Relaxed structures: Pnma YCuS2(100) on C2/m Ga2O3(100)

3 cells of YCuS2(100) on 4 of Ga2O3(100), with [001] along [010]; the film is strained by −1.5% and −2.4% in the plane and +2.2% along its normal. The learned potential PET-MAD placed the film on the substrate, for up to three pairs of terminations. DFT then relaxed up to 6 Å on each side of the interface, with the rest of the substrate held and the rest of the film rigid, and the same atoms of each slab alone.

The strained slab of Pnma YCuS2(100) alone (18 Cu, 36 S and 18 Y atoms), relaxed in r2SCAN+rVV10:
72
Lattice="6.0793 0 0 0 11.6139 0 0 0 33.6" pbc="T T F"
S 4.564 0.489 7.172
S 4.564 4.36 7.172
S 4.563 8.231 7.171
Y 3.216 2.424 8.241
Y 3.216 6.295 8.241
Y 3.216 10.167 8.241
Cu 5.356 0.492 9.307
Cu 5.357 4.363 9.307
Cu 5.358 8.234 9.304
S 1.579 0.488 9.426
S 1.579 4.36 9.426
S 1.579 8.231 9.426
S 4.596 2.424 10.525
S 4.595 6.296 10.525
S 4.596 10.166 10.525
Cu 0.828 2.425 10.58
Cu 0.827 6.297 10.58
Cu 0.827 10.169 10.58
Y 3.078 0.488 11.796
Y 3.078 4.359 11.796
Y 3.078 8.23 11.796
S 1.554 2.423 12.741
S 1.554 6.295 12.741
S 1.554 10.166 12.741
S 4.593 0.49 14.018
S 4.593 4.362 14.018
S 4.593 8.233 14.018
Y 0.048 2.424 14.971
Y 0.048 6.295 14.971
Y 0.048 10.166 14.971
Cu 3.793 0.499 16.151
Cu 3.793 4.37 16.151
Cu 3.793 8.242 16.151
S 1.489 0.503 16.304
S 1.489 4.375 16.304
S 1.489 8.246 16.304
S 4.576 2.432 17.3
S 4.576 6.303 17.3
S 4.576 10.174 17.3
Cu 2.272 2.439 17.458
Cu 2.272 6.311 17.458
Cu 2.272 10.182 17.458
Y 6.019 0.507 18.632
Y 6.019 4.379 18.632
Y 6.019 8.25 18.632
S 1.473 2.439 19.591
S 1.473 6.31 19.591
S 1.473 10.181 19.591
S 4.515 0.499 20.863
S 4.515 4.37 20.863
S 4.515 8.242 20.863
Y 2.99 2.436 21.811
Y 2.99 6.308 21.811
Y 2.99 10.179 21.811
Cu 5.259 0.503 23.017
Cu 5.259 4.374 23.017
Cu 5.259 8.245 23.017
S 1.488 0.501 23.093
S 1.488 4.373 23.093
S 1.488 8.244 23.093
S 4.492 2.434 24.161
S 4.492 6.306 24.161
S 4.492 10.177 24.161
Cu 0.722 2.441 24.317
Cu 0.722 6.313 24.317
Cu 0.722 10.184 24.317
Y 2.869 0.5 25.371
Y 2.869 4.371 25.371
Y 2.869 8.242 25.371
S 1.52 2.434 26.445
S 1.52 6.305 26.445
S 1.52 10.176 26.445
